Relaxed structures: amorphous Al44Hf24Si21Y11 oxynitride with 30% N

A learned potential made each cell by melting and quenching, and DFT then relaxed it at 0 K.

A cell of the glass, with its volume free (Al18Hf10N18O42Si8Y4), relaxed in r2SCAN+rVV10:
100
Lattice="10.7234 0 0 0 10.7234 0 0 0 10.7234" pbc="T T T"
Hf 8.122 3.782 0.06
O 8.569 10.457 0.091
Y 1.456 7.131 0.315
O 6.215 9.243 0.331
O 4.019 4.097 0.371
Al 10.179 9.85 0.455
O 9.889 6.263 0.589
N 7.147 2.014 0.667
Hf 0.786 2.29 0.679
Al 4.334 9.333 0.672
Hf 5.143 2.417 0.823
Hf 5.186 5.733 0.843
O 4.411 0.316 1.119
N 7.16 6.603 1.106
O 2.491 8.924 1.236
Si 8.698 6.198 1.733
Al 6.618 8.221 1.685
O 4.831 7.908 1.817
O 9.893 2.09 1.933
O 3.237 5.96 1.953
O 0.827 4.056 2.061
O 5.946 4.24 2.112
N 8.596 4.488 2.145
O 10.52 9.872 2.178
Y 8.339 0.653 2.312
N 1.925 1.3 2.27
Al 1.516 10.173 2.322
Al 3.612 0.669 2.665
O 4.622 2.1 2.827
Al 1.979 5.102 2.877
O 9.103 7.144 2.945
O 7.206 9.248 2.89
Al 10.052 3.524 3.05
Si 7.244 4.038 3.154
Hf 3.237 7.772 3.161
O 1.431 6.775 3.409
N 3.003 9.806 3.589
N 7.557 2.477 3.716
Al 1.813 2.272 3.873
O 2.366 4.003 4.187
O 0.144 2.324 4.402
O 8.097 0.082 4.548
Al 4.647 2.473 4.539
O 7.194 5.02 4.482
O 10.191 4.674 4.571
Y 10.23 6.833 4.643
Al 7.478 9.167 4.598
O 4.204 7.203 4.793
O 3.118 1.577 4.882
Si 7.285 1.409 4.975
O 5.666 1.099 5.129
N 4.847 4.051 5.305
O 8.564 8.213 5.534
O 5.919 8.984 5.478
Y 4.002 10.332 5.641
Al 0.028 3.446 5.753
Si 6.234 4.814 5.819
Si 5.21 7.592 6.027
Hf 3.039 4.702 6.179
O 7.841 1.645 6.46
O 2.141 6.44 6.48
N 6.132 6.339 6.578
O 10.501 7.356 6.837
N 1.449 3.599 6.919
O 9.585 3.436 7.116
Al 9.117 8.456 7.182
N 6.855 4.02 7.282
O 4.263 8.21 7.251
Si 8.084 2.873 7.435
O 3.837 0.526 7.523
Si 1.195 7.084 7.623
O 9.779 9.985 7.618
O 1.239 1.069 8.01
N 3.89 4.213 8.017
O 1.833 8.536 8.02
Hf 2.738 2.28 8.176
Hf 7.076 5.975 8.483
Al 5.484 3.524 8.645
Hf 0.168 4.135 8.706
N 8.296 7.763 8.705
Hf 0.651 10.048 8.674
Al 4.875 0.239 8.887
Si 4.188 7.836 8.894
O 6.609 10.492 8.866
O 7.99 2.312 8.954
N 0.738 6.109 8.957
O 8.897 5.199 9.113
O 5.812 7.551 9.119
N 4.804 1.965 9.474
Al 7.038 8.856 9.531
Al 3.138 4.738 9.645
Al 9.736 6.925 9.621
O 4.055 9.389 9.586
N 1.816 3.353 9.783
Al 7.552 0.903 9.949
N 6.297 4.652 9.943
N 3.51 6.613 9.886
N 10.716 8.523 10.115
O 9.995 3.205 10.292
O 0.542 0.433 10.546

A cell of the glass, with its volume free (Al17Hf9N18O42Si9Y5), relaxed in r2SCAN+rVV10:
100
Lattice="10.5236 0 0 0 10.5236 0 0 0 10.5236" pbc="T T T"
Al 3.209 8.601 0.087
O 10.058 1.452 0.272
O 7.284 2.165 0.266
Y 2.4 5.55 0.251
O 1.812 2.693 0.424
O 4.802 4.509 0.541
N 9.451 6.918 0.493
Si 0.381 7.925 0.701
Hf 3.931 2.825 0.885
O 9.935 9.35 0.882
N 4.011 7.159 0.988
Al 8.223 8.6 0.953
O 7.558 4.478 1.424
O 3.217 9.945 1.464
Y 5.586 10.191 1.533
Hf 5.604 5.957 1.643
O 7.113 7.313 1.556
Al 9.944 0.507 1.83
O 10.229 4.174 1.755
Al 7.231 2.704 2.056
N 1.216 7.493 2.123
O 1.182 1.061 2.183
N 5.434 1.999 2.167
Al 1.092 3.048 2.212
N 2.646 4.058 2.202
Hf 8.916 5.679 2.362
O 8.614 1.6 2.528
O 7.578 9.606 2.481
Si 2.448 0.17 2.815
Hf 3.223 7.674 2.883
N 5.022 8.728 3.283
N 4.447 5.85 3.392
O 9.242 7.535 3.369
O 10.084 10.072 3.356
Al 0.463 8.576 3.487
Si 3.337 4.614 3.586
O 7.084 6.048 3.614
N 3.315 1.328 3.724
Hf 6.945 8.094 3.692
Si 4.886 1.957 3.773
O 7.108 3.585 3.774
N 2.146 9.394 3.818
O 0.857 2.904 3.998
Y 8.463 0.244 4.418
O 4.382 3.492 4.382
O 9.676 5.265 4.483
N 6.17 1.409 4.809
O 2.278 5.005 4.807
Al 10.175 3.673 4.989
Al 9.729 6.945 5.023
Si 7.284 2.686 5.124
Hf 5.84 5.153 5.061
Al 4.51 8.593 5.104
O 3.11 7.433 5.204
O 0.5 8.082 5.23
O 6.841 9.475 5.337
Hf 2.299 2.28 5.396
O 5.699 7.29 5.421
N 8.92 2.341 5.468
Al 1.976 9.496 5.722
O 8.5 7.775 5.917
Si 2.828 6.03 6.028
Al 5.739 0.154 6.119
N 4.03 10.016 6.053
N 1.251 0.793 6.171
O 6.558 3.548 6.258
O 0.633 3.571 6.514
N 4.229 5.277 6.581
Al 6.925 7.418 6.617
O 7.126 5.731 6.683
O 3.575 2.59 7.03
O 9.151 10.395 7.047
Hf 10.106 1.587 7.087
O 1.619 6.145 7.163
Al 8.883 8.734 7.438
O 2.011 8.976 7.418
Si 4.029 4.061 7.783
Al 7.22 4.421 7.815
N 6.025 0.414 7.912
O 7.154 8.35 8.039
Y 3.406 0.286 8.104
Al 1.173 4.36 8.098
Al 1.188 7.69 8.188
O 8.101 2.9 8.308
N 9.886 7.553 8.308
O 5.567 3.865 8.481
O 0.396 2.59 8.768
N 2.826 4.378 8.91
Al 6.145 9.443 8.973
Hf 6.315 2.025 9.069
O 8.115 5.378 9.124
O 0.127 5.153 9.342
Si 9.432 6.336 9.368
O 1.723 0.372 9.505
O 4.459 9.258 9.551
O 4.489 1.616 9.925
Si 0.967 1.643 10.025
N 1.628 7.784 10.017
Y 9.052 3.464 10.31
O 7.068 9.537 10.461

A cell of the glass, with its volume free (Al18Hf10N18O42Si8Y4), relaxed in r2SCAN+rVV10:
100
Lattice="10.6306 0 0 0 10.6306 0 0 0 10.6306" pbc="T T T"
N 1.457 6.719 0.283
O 6.021 2.241 0.404
O 4.863 0.168 0.48
O 3.495 2.702 0.544
O 9.552 6.933 0.546
Hf 7.791 7.991 0.672
O 0.465 9.819 0.743
Al 10.139 2.751 0.927
O 4.226 5.164 1.025
Al 1.525 8.42 1.024
O 5.607 7.687 1.057
Al 5.055 3.481 1.171
Si 7.836 5.07 1.203
O 3.148 9.02 1.19
Al 8.163 0.46 1.346
O 1.209 2.513 1.403
N 9.235 4.213 1.544
O 6.469 4.352 1.833
Al 5.306 1.031 2.037
O 9.502 1.455 1.962
Hf 0.019 6.08 2.028
N 8.285 9.383 2.002
N 7.586 6.487 2.221
Hf 5.419 6.166 2.379
O 7.009 1.143 2.542
N 1.803 5.108 2.486
Hf 2.624 3.245 2.588
O 0.703 7.965 2.569
N 4.584 2.568 2.877
Al 3.556 9.201 2.894
O 3.754 7.372 3.047
O 5.015 10.137 2.967
Y 10.444 9.986 3.076
Si 2.811 6.041 3.441
Y 8.284 2.814 3.623
Si 8.165 6.39 3.829
N 9.769 5.976 3.888
N 4.091 5.092 4.025
Y 6.91 9.799 3.959
N 2.316 9.856 4.022
O 8.668 0.252 4.435
O 7.338 5.05 4.352
O 2.153 2.761 4.625
O 7.413 7.658 4.611
O 2.008 6.563 4.795
Hf 4.565 3.039 5.034
Al 2.367 0.757 5.228
O 0.482 0.188 5.285
Al 0.276 6.141 5.254
O 9.375 2.63 5.438
N 4.199 1.226 5.673
Hf 1.664 8.811 5.687
Al 9.563 0.891 5.773
Al 3.695 6.034 5.802
N 10.482 7.859 5.828
O 5.548 9.241 5.905
Al 6.71 5.238 5.987
O 5.388 6.448 6.02
Si 1.761 3.494 6.159
N 6.231 3.488 6.164
O 0.549 4.607 6.154
Al 6.578 7.831 6.31
N 3.211 4.361 6.615
O 3.082 7.546 6.696
Al 4.443 10.361 6.739
N 2.544 10.276 6.901
N 1.299 2.19 7.094
N 7.646 6.389 7.138
O 7.818 9.013 7.109
O 8.891 0.906 7.418
Hf 9.351 7.67 7.437
Y 9.855 3.01 7.757
Si 6.331 3.158 7.812
Si 1.759 0.757 7.933
O 6.489 1.619 8.318
Si 3.593 4.514 8.33
O 1.055 7.387 8.286
Si 2.698 7.432 8.307
O 7.774 3.799 8.352
O 5.094 10.358 8.473
Hf 7.435 10.46 8.478
O 0.495 0.075 8.622
N 4.928 3.553 8.699
Al 7.965 5.496 8.728
O 9.693 5.862 8.684
N 3.656 6.143 8.875
O 2.676 1.339 9.216
O 3.138 8.69 9.2
O 9.548 8.554 9.318
O 2.347 4.159 9.463
Hf 4.75 1.581 9.6
Al 0.048 6.934 9.745
O 6.762 8.94 9.781
O 0.054 2.685 9.864
Al 10.198 10.118 9.918
O 8.587 0.331 10.198
Al 1.877 2.602 10.275
Hf 4.708 9.003 10.345
O 7.391 5.691 10.368
Al 2.869 5.647 10.518

A cell of the glass, with its volume free (Al17Hf9N18O42Si9Y5), relaxed in r2SCAN+rVV10:
100
Lattice="10.6569 0 0 0 10.6569 0 0 0 10.6569" pbc="T T T"
O 1.107 5.949 0.021
O 0.196 8.595 0.027
O 5.464 2.629 0.103
Al 6.196 4.18 0.278
Al 8.852 4.363 0.345
Y 8.661 8.174 0.296
O 9.271 6.061 0.752
O 6.992 0.068 0.881
O 5.486 5.635 1.037
Si 3.718 9.235 1.026
Si 6.003 7.15 1.182
O 4.211 0.12 1.387
O 7.538 3.891 1.511
Y 1.318 2.764 1.64
Al 0.196 5.917 1.634
Hf 0.534 9.989 1.625
O 4.87 8.244 1.848
O 2.394 8.848 1.893
N 9.183 9.621 1.867
O 7.284 7.509 2.074
Si 7.86 10.58 2.213
O 0.2 1.15 2.52
N 0.595 4.503 2.668
O 0.302 7.226 2.824
Si 4.316 0.854 2.88
O 3.096 1.974 2.956
O 8.274 1.255 3.105
Hf 6.814 3.796 3.411
O 6.902 9.909 3.419
N 5.553 1.846 3.481
Al 1.806 8.098 3.544
Al 5.46 8.872 3.621
O 0.689 9.496 3.576
O 2.605 6.458 3.69
Y 9.392 8.409 3.869
Al 9.931 1.236 4.05
N 4.159 10.16 3.959
Al 4.002 2.96 4.223
N 5.056 4.469 4.24
Al 1.391 5.121 4.151
N 7.897 5.287 4.351
Al 4.113 6.003 4.422
Al 6.925 1.011 4.471
N 5.452 7.354 4.715
O 2.433 3.815 4.792
O 7.555 2.686 4.968
N 10.513 2.649 5.207
Si 7.064 6.51 5.153
N 9.441 10.484 5.163
O 1.891 0.622 5.327
O 2.374 8.708 5.28
Si 3.144 10.146 5.313
O 7.876 7.919 5.474
Hf 8.963 3.816 5.792
O 0.932 5.699 5.922
O 4.09 2.469 6.039
N 6.619 0.193 6.098
O 10.398 8.188 6.053
Hf 1.617 2.515 6.188
N 3.763 5.943 6.264
Hf 0.457 10.037 6.421
Si 5.008 7.069 6.526
Hf 8.148 9.682 6.621
Hf 5.153 4.22 6.654
N 6.384 5.991 6.673
O 9.043 5.569 6.79
Al 10.379 6.665 6.835
O 3.74 10.481 6.806
Al 2.264 5.551 7.164
Hf 5.281 1.083 7.277
N 6.339 2.871 7.557
O 9 3 7.71
O 1.131 1.162 7.758
N 4.807 8.116 7.769
O 9.649 10.345 7.848
N 1.819 3.936 8.016
O 1.712 9.291 8.089
Y 7.796 6.389 8.373
O 2.067 6.821 8.414
Al 3.141 8.235 8.437
O 7.558 8.644 8.399
Si 7.604 3.096 8.61
O 4.368 4.448 8.554
O 10.048 6.968 8.581
O 3.61 1.839 8.74
Si 3.224 3.414 9.006
Al 5.869 8.926 9.012
O 5.745 0.078 9.068
Hf 2.436 0.213 9.129
Y 10.037 1.511 9.159
O 7.841 1.772 9.597
N 7.518 4.494 9.613
Al 0.761 7.328 9.611
Al 1.028 4.371 9.805
N 3.553 9.15 10.02
O 6.35 7.747 10.34
Al 6.328 1.179 10.38
N 10.334 3.39 10.505
O 2.537 3.573 10.476
O 1.167 0.623 10.597

A cell of the glass, with its volume free (Al18Hf10N18O42Si8Y4), relaxed in r2SCAN+rVV10:
100
Lattice="10.5819 0 0 0 10.5819 0 0 0 10.5819" pbc="T T T"
Y 9.879 0.873 0.073
N 5.456 4.379 0.093
N 3.336 9.826 0.088
O 2.736 3.268 0.223
N 8.72 5.049 0.163
N 5.983 9.942 0.297
Al 7.258 4.049 0.459
Y 1.473 6.345 0.507
N 3.611 6.501 0.464
Al 9.17 6.737 0.472
Hf 4.5 8.264 0.938
N 8.279 8.285 1.019
N 0.567 9.509 0.959
O 6.085 1.984 1.315
Si 5.818 0.416 1.646
O 1.384 1.629 1.658
Al 5.213 3.498 1.72
Hf 2.296 10.323 1.748
O 1.217 4.739 1.757
O 10.225 6.859 1.985
Al 9.949 8.635 1.98
Al 2.177 3.281 2.054
O 9.552 1.258 2.331
O 6.891 4.151 2.351
Al 7.245 8.503 2.528
O 4.443 0.395 2.559
O 5.582 7.955 2.616
O 7.006 10.325 2.633
O 3.855 3.202 2.725
O 2.872 8.549 2.718
Si 0.374 1.645 3.19
Y 10.562 5.261 3.541
O 9.365 9.24 3.537
O 1.171 0.221 3.64
N 1.09 3.121 3.661
Hf 8.366 0.531 3.957
O 7.094 2.084 3.979
Si 7.233 3.749 3.965
O 1.364 6.904 4.221
O 7.442 7.747 4.155
Si 2.749 7.817 4.202
Y 4.789 1.882 4.5
O 4.06 6.937 4.542
Al 5.66 7.72 4.556
O 9.871 1.623 4.7
O 5.778 4.059 4.676
N 8.618 4.278 4.772
Al 8.828 8.453 5.111
Al 1.794 0.092 5.266
O 2.849 1.539 5.294
Al 1.961 3.125 5.27
O 5.388 9.356 5.252
O 9.597 6.781 5.451
N 2.244 8.882 5.529
O 3.132 4.346 5.583
Al 9.538 3.004 5.814
Al 0.694 7.578 5.815
N 7.972 10.005 5.804
O 6.135 6.681 6.154
O 0.576 3.638 6.303
Hf 4.834 4.96 6.296
O 10.211 8.933 6.313
O 6.001 1.092 6.392
Si 6.343 10.059 6.371
O 0.812 0.776 6.571
Hf 8.159 5.851 6.722
O 1.407 6.373 6.897
O 8.691 1.978 7.035
O 4.776 3.111 7.214
O 6.844 4.362 7.158
Hf 9.571 0.026 7.308
Al 2.922 8.819 7.261
O 4.003 7.481 7.351
Al 0.576 4.954 7.529
Hf 6.781 2.474 7.743
Al 5.769 7.524 7.836
O 3.2 10.469 7.792
N 9.397 4.816 7.949
N 5.957 9.426 7.942
Al 1.723 0.817 8.083
O 7.692 7.342 8.057
Al 2.716 6.408 8.237
N 4.345 5.372 8.479
O 2.287 2.393 8.599
O 2.037 8.082 8.723
N 0.423 10.509 8.935
Hf 4.118 3.406 9.109
N 1.644 4.984 9.062
O 8.435 10.408 9.051
O 5.391 1.796 9.216
Hf 4.725 10.504 9.256
Si 9.231 4.028 9.462
O 7.836 3.01 9.572
Si 1.475 3.421 9.71
Hf 7.375 8.799 9.726
Al 0.781 8.916 9.736
N 5.748 7.378 9.843
N 10.481 2.929 9.879
O 10.345 7.427 9.912
Si 4.87 5.926 10.069

A cell of the glass, with its volume free (Al18Hf10N18O42Si8Y4), relaxed in r2SCAN+rVV10:
100
Lattice="10.5185 0 0 0 10.5185 0 0 0 10.5185" pbc="T T T"
Al 2.461 2.974 0.049
N 1.905 5.963 0.032
N 0.708 0.013 0.123
Al 6.859 0.249 0.131
Hf 10.064 1.9 0.062
N 3.423 1.321 0.212
Hf 6.306 7.426 0.205
N 4.581 6.136 0.276
Si 4.505 4.421 0.429
Al 9.071 6.559 0.384
O 7.487 5.823 0.549
O 8.556 0.464 0.59
O 2.839 8.807 0.586
O 5.791 3.391 0.693
Al 9.662 9.528 0.757
O 0.939 3.19 0.862
Al 0.616 4.952 1.004
Al 2.324 0.023 1.089
Al 3.005 7.033 1.065
O 5.96 0.434 1.679
N 3.463 3.806 1.657
O 9.282 2.856 1.793
O 10.092 6.233 1.769
Y 7.52 4.136 1.886
Hf 4.636 2.057 2.044
O 5.997 8.036 2.054
O 10.139 9.073 2.402
N 2.306 0.427 2.811
Al 6.021 9.574 2.805
O 0.94 4.539 2.939
N 2.688 6.668 2.851
Al 2.718 4.786 3.084
O 6.276 2.873 3.235
Al 10.026 3.523 3.298
O 6.247 5.641 3.405
Hf 0.488 6.976 3.529
O 4.47 9.363 3.703
O 8.69 4.54 3.795
Y 0.328 10.48 3.82
Si 3.457 0.124 3.949
N 4.451 1.493 4.059
Al 5.557 4.202 4.136
O 7.201 9.835 4.093
Y 4.497 7.132 4.224
O 8.901 7.135 4.228
O 10.15 2.22 4.45
N 3.79 4.318 4.525
Al 7.67 5.776 4.612
O 0.965 8.56 4.692
Y 6.493 1.199 5.175
N 0.87 6.007 5.294
Hf 8.224 8.558 5.373
O 2.837 0.196 5.466
O 6.686 4.342 5.536
Hf 3.501 2.571 5.6
O 9.437 10.321 5.611
N 6.788 7.052 5.795
O 3.406 8.068 5.954
Al 9.517 2.534 6.077
O 1.638 3.438 6.387
Si 0.7 4.887 6.53
Hf 1.451 7.617 6.525
O 5.525 10.127 6.489
O 7.981 1.887 6.625
Al 3.79 9.69 6.597
N 5.157 2.557 6.757
Si 5.864 4.088 6.937
N 9.739 4.161 6.906
O 9.813 8.294 6.854
O 0.153 1.392 6.981
O 4.728 5.209 7.136
Si 10.227 10.153 7.062
O 1.309 9.697 7.312
O 2.812 1.678 7.509
Si 6.858 7.152 7.478
Si 1.344 2.314 7.609
O 7.377 8.764 7.679
N 1.52 5.729 7.785
O 7.005 4.009 8.131
O 8.193 6.443 8.152
Al 7.505 2.241 8.29
Al 5.938 9.861 8.271
O 2.885 7.728 8.437
O 3.934 10.091 8.381
Al 8.818 4.677 8.455
O 9.426 10.18 8.457
O 5.642 7.09 8.571
Al 9.072 8.366 8.62
Hf 3.736 5.925 8.711
Hf 4.351 1.776 8.88
N 6.336 1.087 9.048
O 1.111 2.6 9.149
O 0.424 7.842 9.088
Hf 2.015 9.297 9.244
O 8.822 2.819 9.294
Si 0.822 6.201 9.276
N 3.797 3.812 9.459
N 9.972 5.329 9.82
O 6.085 9.304 9.995
N 8.605 8.229 10.435
